Relaxed structures from a DFT study of B on Si's site at the 90° Shockley partial in Si (Fd-3m)

They can include metastable forms and reference structures, such as a clean host or a free molecule. Learned potentials proposed many of the starting structures, and made any amorphous part.

The defect in the dipole's cell (BSi575, charge -1), relaxed in r2SCAN:
576
Lattice="18.8433 -18.9121 -0.0004 21.0148 18.9121 -0.0003 0 0 15.3992" pbc="T T T"
Si 23.084 -12.994 0.045
Si 18.67 -12.203 0.042
Si 25.257 -12.159 0.036
Si 11.924 -9.848 0.035
Si 14.165 -9.048 0.001
Si 9.698 -5.789 0.05
Si 30.712 5.799 0.05
Si 26.211 9.065 0.029
Si 15.228 9.833 0.001
Si 28.463 9.857 0.046
Si 15.177 12.167 0.038
Si 21.007 -16.157 0.107
Si 16.555 -15.352 0.097
Si 16.454 -12.991 0.051
Si 7.465 -6.657 0.058
Si 9.691 -3.372 0.071
Si 31.78 -2.887 0.129
Si 5.061 -2.754 0.113
Si 35.359 2.752 0.112
Si 8.65 2.898 0.129
Si 30.726 3.383 0.069
Si 4.34 3.564 0.105
Si 32.945 6.664 0.054
Si 21.799 9.843 0.07
Si 21.744 12.201 0.052
Si 17.35 12.997 0.05
Si 23.961 12.989 0.06
Si 17.245 15.348 0.105
Si 23.866 15.348 0.099
Si 19.429 16.136 0.121
Si 37.949 -0.412 0.203
Si 2.478 0.397 0.2
Si 4.737 -0.397 0.264
Si 35.691 0.394 0.265
Si 31.335 -0.608 0.534
Si 9.09 0.618 0.535
Si 29.063 -0.615 1.421
Si 11.362 0.631 1.423
Si 15.747 -0.391 1.688
Si 22.416 -0.38 1.748
Si 18.009 0.403 1.75
Si 24.677 0.414 1.686
Si 26.372 -5.921 1.839
Si 26.433 -3.582 1.798
Si 13.148 -3.472 1.823
Si 19.902 -3.538 1.822
Si 28.649 -2.898 1.781
Si 15.449 -2.738 1.816
Si 22.138 -2.73 1.811
Si 18.291 2.753 1.813
Si 24.969 2.761 1.816
Si 11.782 2.913 1.783
Si 27.271 3.49 1.823
Si 13.997 3.602 1.8
Si 20.524 3.566 1.825
Si 14.065 5.94 1.841
Si 15.292 -9.839 1.93
Si 21.948 -9.844 1.916
Si 28.527 -9.796 1.862
Si 17.524 -9.054 1.917
Si 24.145 -9.036 1.904
Si 30.743 -6.787 1.857
Si 17.559 -6.691 1.874
Si 24.166 -6.692 1.862
Si 13.082 -5.853 1.879
Si 19.793 -5.898 1.863
Si 20.638 5.926 1.878
Si 27.328 5.871 1.882
Si 16.271 6.712 1.868
Si 9.689 6.799 1.858
Si 22.846 6.779 1.903
Si 16.331 9.053 1.923
Si 11.912 9.809 1.863
Si 17.694 -16.148 2.03
Si 19.891 -15.353 2.023
Si 13.089 -13.018 1.985
Si 19.786 -12.996 1.973
Si 15.316 -12.21 1.97
Si 21.984 -12.2 1.963
Si 10.806 -9.025 1.961
Si 10.824 -6.62 1.962
Si 32.923 -5.984 1.968
Si 6.306 -5.892 1.987
Si 32.86 -3.652 2.041
Si 6.237 -3.521 2.026
Si 34.991 -2.763 2.041
Si 8.459 -2.651 2.033
Si 31.957 2.658 2.031
Si 5.438 2.762 2.041
Si 34.18 3.521 2.023
Si 7.567 3.658 2.041
Si 7.51 5.991 1.967
Si 29.589 6.632 1.962
Si 29.599 9.037 1.962
Si 18.542 9.846 1.966
Si 25.051 9.84 1.96
Si 18.456 12.198 1.962
Si 25.096 12.208 1.983
Si 20.669 12.944 2.022
Si 20.543 15.311 2.04
Si 22.726 16.139 2.033
Si 1.407 -0.412 2.118
Si 39.016 0.403 2.118
Si 22.765 9.158 2.14
Si 34.621 -0.416 2.214
Si 5.801 0.413 2.216
Si 8.084 -0.313 2.393
Si 32.34 0.321 2.393
Si 12.38 -0.299 3.418
Si 28.048 0.318 3.417
Si 25.753 -0.389 3.587
Si 14.675 0.417 3.587
Si 29.652 -3.746 3.732
Si 16.552 -3.537 3.747
Si 23.204 -3.526 3.739
Si 18.814 -2.747 3.743
Si 25.426 -2.734 3.715
Si 12.025 -2.642 3.739
Si 19.085 -0.395 3.679
Si 21.34 0.416 3.679
Si 28.395 2.661 3.739
Si 15.014 2.764 3.716
Si 21.609 2.767 3.743
Si 17.238 3.569 3.74
Si 23.868 3.563 3.746
Si 10.776 3.759 3.733
Si 18.638 -9.842 3.847
Si 25.229 -9.824 3.834
Si 20.853 -9.048 3.836
Si 27.427 -9.048 3.789
Si 14.196 -6.667 3.808
Si 20.885 -6.689 3.793
Si 27.428 -6.727 3.769
Si 29.648 -6.051 3.77
Si 16.451 -5.9 3.794
Si 23.1 -5.884 3.782
Si 17.364 5.934 3.782
Si 23.954 5.925 3.794
Si 10.784 6.065 3.771
Si 13.004 6.742 3.769
Si 26.211 6.688 3.809
Si 19.575 6.781 3.794
Si 13.014 9.062 3.789
Si 19.829 9.156 3.837
Si 15.214 9.833 3.834
B 21.786 9.851 3.85
Si 16.555 -15.352 3.947
Si 16.455 -12.991 3.901
Si 23.083 -12.994 3.895
Si 18.67 -12.203 3.892
Si 25.256 -12.159 3.885
Si 11.924 -9.848 3.885
Si 14.165 -9.048 3.851
Si 7.47 -6.655 3.904
Si 9.701 -5.787 3.898
Si 9.694 -3.371 3.919
Si 30.726 3.382 3.919
Si 30.713 5.799 3.898
Si 32.945 6.664 3.904
Si 26.237 9.071 3.851
Si 28.481 9.858 3.884
Si 21.76 11.936 3.885
Si 15.18 12.167 3.886
Si 23.911 12.942 3.9
Si 17.356 12.992 3.895
Si 23.846 15.313 3.946
Si 21.006 -16.158 3.956
Si 31.779 -2.887 3.978
Si 5.043 -2.774 3.962
Si 37.947 -0.406 4.048
Si 2.477 0.395 4.048
Si 35.358 2.753 3.962
Si 8.65 2.896 3.978
Si 4.339 3.565 3.954
Si 17.247 15.344 3.953
Si 19.425 16.147 3.956
Si 4.729 -0.411 4.113
Si 35.69 0.397 4.114
Si 31.335 -0.609 4.384
Si 9.09 0.618 4.384
Si 29.063 -0.615 5.271
Si 11.362 0.631 5.272
Si 15.747 -0.391 5.536
Si 24.677 0.414 5.537
Si 22.766 9.156 5.547
Si 26.433 -3.582 5.649
Si 28.649 -2.897 5.631
Si 22.416 -0.38 5.598
Si 18.008 0.403 5.597
Si 11.782 2.913 5.631
Si 13.997 3.601 5.647
Si 28.527 -9.796 5.711
Si 30.743 -6.787 5.706
Si 17.559 -6.691 5.724
Si 24.166 -6.692 5.712
Si 13.082 -5.853 5.729
Si 19.793 -5.898 5.714
Si 26.372 -5.921 5.689
Si 13.148 -3.472 5.672
Si 19.902 -3.538 5.672
Si 15.449 -2.738 5.665
Si 22.138 -2.73 5.661
Si 18.291 2.753 5.659
Si 24.968 2.762 5.663
Si 27.27 3.49 5.671
Si 20.523 3.565 5.67
Si 14.065 5.94 5.687
Si 20.638 5.924 5.7
Si 27.329 5.871 5.725
Si 16.271 6.712 5.707
Si 9.689 6.799 5.707
Si 22.847 6.774 5.698
Si 16.33 9.054 5.737
Si 11.913 9.809 5.711
Si 18.541 9.847 5.717
Si 13.089 -13.018 5.835
Si 19.786 -12.996 5.823
Si 15.316 -12.21 5.82
Si 21.984 -12.2 5.813
Si 15.292 -9.839 5.781
Si 21.948 -9.844 5.766
Si 17.525 -9.054 5.767
Si 10.806 -9.025 5.811
Si 24.145 -9.036 5.755
Si 10.824 -6.62 5.811
Si 32.923 -5.984 5.814
Si 6.306 -5.892 5.832
Si 7.51 5.991 5.816
Si 29.589 6.632 5.81
Si 29.599 9.037 5.809
Si 25.051 9.84 5.751
Si 18.458 12.197 5.814
Si 25.096 12.208 5.807
Si 20.671 12.943 5.769
Si 17.694 -16.148 5.879
Si 19.891 -15.353 5.872
Si 32.86 -3.652 5.89
Si 6.237 -3.521 5.871
Si 34.991 -2.763 5.887
Si 8.459 -2.651 5.879
Si 31.957 2.659 5.88
Si 5.438 2.762 5.887
Si 34.18 3.521 5.873
Si 7.567 3.658 5.89
Si 20.543 15.31 5.855
Si 22.725 16.138 5.875
Si 1.407 -0.412 5.965
Si 39.016 0.403 5.965
Si 34.621 -0.416 6.062
Si 5.8 0.413 6.058
Si 8.083 -0.313 6.241
Si 32.34 0.321 6.243
Si 12.375 -0.303 7.267
Si 28.048 0.319 7.266
Si 25.753 -0.389 7.437
Si 14.67 0.409 7.436
Si 19.084 -0.393 7.528
Si 21.34 0.418 7.528
Si 27.427 -9.048 7.638
Si 20.886 -6.689 7.643
Si 27.428 -6.726 7.619
Si 29.648 -6.051 7.619
Si 16.451 -5.9 7.643
Si 23.1 -5.884 7.632
Si 29.652 -3.746 7.582
Si 16.552 -3.536 7.596
Si 23.204 -3.526 7.59
Si 18.814 -2.746 7.593
Si 25.426 -2.734 7.566
Si 12.022 -2.645 7.588
Si 28.394 2.661 7.588
Si 15.002 2.753 7.564
Si 21.608 2.771 7.589
Si 17.224 3.546 7.588
Si 23.863 3.58 7.585
Si 10.776 3.759 7.582
Si 17.333 5.903 7.629
Si 23.951 5.951 7.618
Si 10.786 6.065 7.619
Si 13.007 6.742 7.616
Si 19.547 6.711 7.634
Si 13.024 9.063 7.632
Si 21.8 9.843 7.626
Si 23.084 -12.994 7.744
Si 18.67 -12.203 7.742
Si 25.257 -12.159 7.735
Si 11.924 -9.848 7.734
Si 18.638 -9.842 7.698
Si 25.229 -9.824 7.684
Si 14.165 -9.048 7.701
Si 20.854 -9.048 7.686
Si 14.196 -6.666 7.658
Si 9.698 -5.789 7.747
Si 30.712 5.799 7.747
Si 26.213 6.686 7.654
Si 19.579 9.072 7.675
Si 26.211 9.065 7.673
Si 15.228 9.833 7.669
Si 28.463 9.857 7.723
Si 15.178 12.167 7.733
Si 21.744 12.199 7.729
Si 17.351 12.997 7.738
Si 23.961 12.988 7.741
Si 21.007 -16.157 7.805
Si 16.555 -15.352 7.796
Si 16.454 -12.991 7.751
Si 7.466 -6.656 7.75
Si 9.691 -3.372 7.767
Si 31.779 -2.887 7.827
Si 5.061 -2.754 7.81
Si 35.359 2.753 7.811
Si 8.65 2.897 7.827
Si 30.726 3.383 7.768
Si 4.34 3.564 7.802
Si 32.945 6.664 7.753
Si 17.246 15.348 7.802
Si 23.866 15.348 7.793
Si 19.428 16.137 7.791
Si 37.949 -0.412 7.892
Si 2.478 0.396 7.896
Si 4.736 -0.397 7.963
Si 35.692 0.395 7.962
Si 31.335 -0.608 8.233
Si 9.089 0.618 8.232
Si 29.063 -0.614 9.121
Si 11.36 0.629 9.121
Si 15.745 -0.393 9.386
Si 22.415 -0.378 9.447
Si 18.008 0.4 9.448
Si 24.675 0.422 9.383
Si 26.372 -5.92 9.54
Si 26.433 -3.58 9.5
Si 13.147 -3.473 9.522
Si 19.901 -3.537 9.522
Si 28.649 -2.897 9.482
Si 15.448 -2.739 9.515
Si 22.138 -2.729 9.51
Si 18.288 2.75 9.51
Si 24.964 2.772 9.507
Si 11.779 2.911 9.481
Si 27.269 3.492 9.52
Si 13.994 3.599 9.498
Si 20.523 3.559 9.521
Si 14.06 5.937 9.538
Si 15.29 -9.839 9.631
Si 21.949 -9.845 9.616
Si 28.531 -9.796 9.559
Si 17.524 -9.054 9.618
Si 24.146 -9.036 9.605
Si 30.744 -6.787 9.556
Si 17.559 -6.69 9.573
Si 24.167 -6.691 9.562
Si 13.081 -5.854 9.578
Si 19.792 -5.898 9.563
Si 20.63 5.919 9.559
Si 27.328 5.872 9.574
Si 16.266 6.706 9.56
Si 22.863 6.713 9.569
Si 9.691 6.799 9.556
Si 16.291 9.05 9.602
Si 22.886 9.074 9.586
Si 11.918 9.809 9.556
Si 25.12 9.846 9.625
Si 18.487 9.853 9.611
Si 17.694 -16.15 9.728
Si 19.891 -15.354 9.722
Si 13.088 -13.017 9.684
Si 19.786 -12.997 9.672
Si 15.316 -12.211 9.67
Si 21.984 -12.2 9.663
Si 10.799 -9.025 9.657
Si 10.822 -6.62 9.66
Si 32.923 -5.984 9.663
Si 6.311 -5.889 9.682
Si 32.861 -3.652 9.739
Si 6.24 -3.516 9.722
Si 34.991 -2.761 9.736
Si 8.462 -2.65 9.73
Si 31.956 2.659 9.73
Si 5.439 2.767 9.738
Si 34.179 3.521 9.722
Si 7.568 3.66 9.739
Si 7.511 5.992 9.666
Si 29.587 6.633 9.659
Si 29.589 9.038 9.652
Si 18.443 12.207 9.662
Si 25.098 12.217 9.664
Si 20.643 12.996 9.666
Si 20.533 15.35 9.72
Si 22.73 16.145 9.727
Si 1.409 -0.406 9.816
Si 39.014 0.4 9.813
Si 34.621 -0.414 9.912
Si 5.803 0.419 9.911
Si 8.085 -0.312 10.092
Si 32.34 0.321 10.092
Si 12.375 -0.303 11.117
Si 28.047 0.321 11.116
Si 25.75 -0.38 11.286
Si 14.669 0.408 11.287
Si 29.654 -3.746 11.432
Si 16.551 -3.537 11.446
Si 23.204 -3.524 11.439
Si 18.814 -2.747 11.443
Si 25.425 -2.728 11.415
Si 12.023 -2.645 11.439
Si 19.084 -0.395 11.379
Si 21.339 0.416 11.379
Si 28.392 2.663 11.439
Si 15.001 2.752 11.415
Si 21.608 2.769 11.443
Si 17.223 3.544 11.439
Si 23.868 3.561 11.446
Si 10.775 3.759 11.432
Si 18.638 -9.842 11.547
Si 25.233 -9.824 11.534
Si 20.854 -9.048 11.536
Si 27.432 -9.048 11.488
Si 14.195 -6.667 11.508
Si 20.886 -6.688 11.493
Si 27.429 -6.727 11.468
Si 29.649 -6.052 11.47
Si 16.45 -5.901 11.493
Si 23.101 -5.883 11.482
Si 17.328 5.901 11.482
Si 23.964 5.924 11.494
Si 10.784 6.064 11.47
Si 13.004 6.741 11.469
Si 19.543 6.704 11.493
Si 26.22 6.682 11.508
Si 13.01 9.062 11.489
Si 19.574 9.063 11.536
Si 15.207 9.835 11.534
Si 21.79 9.85 11.548
Si 16.555 -15.354 11.646
Si 16.455 -12.992 11.601
Si 23.085 -12.993 11.594
Si 18.67 -12.204 11.591
Si 25.258 -12.158 11.585
Si 11.916 -9.848 11.584
Si 14.159 -9.049 11.551
Si 7.467 -6.655 11.604
Si 9.699 -5.788 11.598
Si 9.692 -3.372 11.619
Si 30.724 3.384 11.618
Si 30.71 5.801 11.598
Si 32.943 6.664 11.603
Si 26.242 9.062 11.551
Si 28.482 9.858 11.584
Si 15.173 12.168 11.585
Si 21.75 12.209 11.59
Si 17.346 12.999 11.594
Si 23.966 12.994 11.6
Si 23.867 15.354 11.646
Si 21.007 -16.155 11.656
Si 31.781 -2.888 11.678
Si 5.063 -2.751 11.661
Si 37.945 -0.399 11.748
Si 2.479 0.399 11.748
Si 35.357 2.755 11.661
Si 8.649 2.897 11.677
Si 4.34 3.566 11.653
Si 17.243 15.351 11.653
Si 19.42 16.156 11.656
Si 4.737 -0.395 11.813
Si 35.688 0.399 11.814
Si 31.336 -0.609 12.083
Si 9.09 0.618 12.083
Si 29.063 -0.614 12.97
Si 11.361 0.63 12.972
Si 15.745 -0.393 13.237
Si 24.675 0.421 13.24
Si 26.433 -3.58 13.347
Si 28.649 -2.897 13.33
Si 22.415 -0.378 13.299
Si 18.008 0.4 13.298
Si 11.779 2.912 13.332
Si 13.994 3.599 13.349
Si 28.531 -9.796 13.414
Si 30.743 -6.787 13.407
Si 17.559 -6.69 13.423
Si 24.167 -6.692 13.411
Si 13.081 -5.854 13.429
Si 19.792 -5.898 13.413
Si 26.372 -5.92 13.387
Si 13.147 -3.472 13.372
Si 19.901 -3.537 13.372
Si 15.448 -2.739 13.365
Si 22.138 -2.729 13.361
Si 18.288 2.75 13.362
Si 24.965 2.771 13.373
Si 27.269 3.491 13.374
Si 20.523 3.559 13.374
Si 14.06 5.938 13.39
Si 20.63 5.919 13.418
Si 27.327 5.872 13.433
Si 16.266 6.706 13.414
Si 22.863 6.713 13.43
Si 9.691 6.8 13.408
Si 11.918 9.809 13.417
Si 13.088 -13.017 13.534
Si 19.786 -12.997 13.522
Si 15.316 -12.211 13.519
Si 21.984 -12.2 13.513
Si 15.29 -9.839 13.479
Si 21.949 -9.845 13.465
Si 17.523 -9.054 13.466
Si 10.799 -9.026 13.514
Si 24.146 -9.036 13.453
Si 10.821 -6.62 13.512
Si 32.923 -5.984 13.518
Si 6.311 -5.889 13.536
Si 7.511 5.993 13.516
Si 29.587 6.633 13.513
Si 29.589 9.037 13.518
Si 16.291 9.051 13.456
Si 22.886 9.073 13.499
Si 25.12 9.846 13.486
Si 18.487 9.854 13.471
Si 18.443 12.207 13.513
Si 25.098 12.217 13.524
Si 20.643 12.996 13.527
Si 17.694 -16.15 13.581
Si 19.891 -15.354 13.573
Si 32.861 -3.652 13.591
Si 6.24 -3.516 13.574
Si 34.991 -2.761 13.59
Si 8.462 -2.65 13.581
Si 31.956 2.659 13.58
Si 5.439 2.767 13.589
Si 34.179 3.521 13.573
Si 7.568 3.66 13.59
Si 20.533 15.35 13.574
Si 22.73 16.146 13.581
Si 1.409 -0.406 13.667
Si 39.015 0.4 13.669
Si 34.621 -0.414 13.763
Si 5.804 0.419 13.763
Si 8.085 -0.311 13.943
Si 32.34 0.321 13.943
Si 12.375 -0.303 14.967
Si 28.048 0.318 14.966
Si 25.753 -0.389 15.136
Si 14.67 0.409 15.137
Si 19.085 -0.393 15.23
Si 21.34 0.419 15.23
Si 27.427 -9.048 15.338
Si 20.885 -6.689 15.342
Si 27.428 -6.727 15.318
Si 29.648 -6.051 15.32
Si 16.451 -5.9 15.343
Si 23.1 -5.884 15.331
Si 29.652 -3.746 15.282
Si 16.552 -3.536 15.296
Si 23.204 -3.526 15.289
Si 18.814 -2.746 15.293
Si 25.426 -2.734 15.264
Si 12.022 -2.645 15.29
Si 28.395 2.661 15.289
Si 15.002 2.753 15.266
Si 21.608 2.771 15.297
Si 17.224 3.547 15.291
Si 23.863 3.58 15.308
Si 10.776 3.76 15.283
Si 17.333 5.904 15.335
Si 10.786 6.065 15.321
Si 13.006 6.742 15.321
Si 13.024 9.063 15.346
Si 18.637 -9.842 15.396
Si 25.229 -9.824 15.384
Si 20.853 -9.048 15.385
Si 14.196 -6.666 15.358
Si 23.95 5.951 15.372
Si 19.547 6.711 15.353
Si 26.212 6.687 15.363
Si 19.579 9.072 15.396
